Relaxed surfaces of HfCo3B2 (P6/mmm)

Miller indices refer to the conventional cell with roughly a = 4.8 Å, c = 3.0 Å. A slab's termination, or an adsorbate's site, needn't be the most stable one. Unless it was free, the lattice is the bulk crystal's, which may come from another functional.

A (10-10) slab (4 B, 6 Co and 2 Hf atoms), relaxed in RPBE with the first 6 atoms held:
12
Lattice="3.0749 0 0 0 4.8541 0 0 0 22.0063" pbc="T T F"
B 0 2.427 6.588
Co 1.537 1.232 6.951
Co 1.537 3.622 6.951
B 0 0 7.616
Co 1.537 0 9.053
Hf 0 2.427 9.053
B 0 0 10.438
Co 1.537 1.218 11.163
Co 1.537 3.636 11.163
B 0 2.427 12.034
Hf 0 0 13.041
Co 1.537 2.427 13.323

A (10-10) slab (4 B, 6 Co and 2 Hf atoms), relaxed in RPBE with the first 6 atoms held:
12
Lattice="3.0749 0 0 0 4.8541 0 0 0 22.0063" pbc="T T F"
Co 1.537 2.427 6.191
Hf 0 0 6.463
B 0 2.427 7.481
Co 1.537 1.214 8.352
Co 1.537 3.641 8.352
B 0 0 9.053
Hf 0 2.427 10.4
Co 1.537 0 10.473
B 0 0 11.9
Co 1.537 1.233 12.553
Co 1.537 3.622 12.553
B 0 2.427 12.89

A (10-10) slab with N added as an adsorbate (8 B, 12 Co, 4 Hf and 1 N atoms), relaxed in RPBE with the first 12 atoms held:
25
Lattice="3.0749 4.8541 0 -3.0749 4.8541 0 0 0 22.0063" pbc="T T F"
B 0 2.427 6.588
B 0 7.281 6.588
Co -1.537 3.622 6.951
Co 1.537 3.622 6.951
Co -1.537 6.086 6.951
Co 1.537 6.086 6.951
B 0 0 7.616
B 0 4.854 7.616
Hf 0 2.427 9.053
Co -1.537 4.854 9.053
Co 1.537 4.854 9.053
Hf 0 7.281 9.053
B 0.002 4.845 10.462
B -0.002 9.699 10.462
Co -1.537 3.613 11.133
Co 1.537 3.623 11.131
Co -1.537 6.06 11.167
Co 1.537 6.072 11.156
B -0.005 2.405 12.035
B 0.005 7.259 12.035
Hf 0.003 0.005 13.128
Hf -0.003 4.86 13.128
Co -1.537 2.477 13.343
Co 1.537 2.538 13.291
N -1.537 4.096 14.247

A (10-10) slab with N added as an adsorbate (8 B, 12 Co, 4 Hf and 1 N atoms), relaxed in RPBE with the first 12 atoms held:
25
Lattice="3.0749 4.8541 0 -3.0749 4.8541 0 0 0 22.0063" pbc="T T F"
B 0 2.427 6.588
B 0 7.281 6.588
Co -1.537 3.622 6.951
Co 1.537 3.622 6.951
Co -1.537 6.086 6.951
Co 1.537 6.086 6.951
B 0 0 7.616
B 0 4.854 7.616
Hf 0 2.427 9.053
Co -1.537 4.854 9.053
Co 1.537 4.854 9.053
Hf 0 7.281 9.053
B -3.073 4.854 10.459
B -0.002 4.854 10.459
Co -1.537 3.617 11.137
Co 1.537 3.629 11.143
Co -1.537 6.092 11.137
Co 1.537 6.079 11.143
B 0 2.427 12.063
B 0 7.281 12.063
Hf -3.071 4.854 13.121
Hf -0.004 4.854 13.121
Co -1.537 2.43 13.338
Co -1.537 7.279 13.338
N 1.537 4.854 14.359
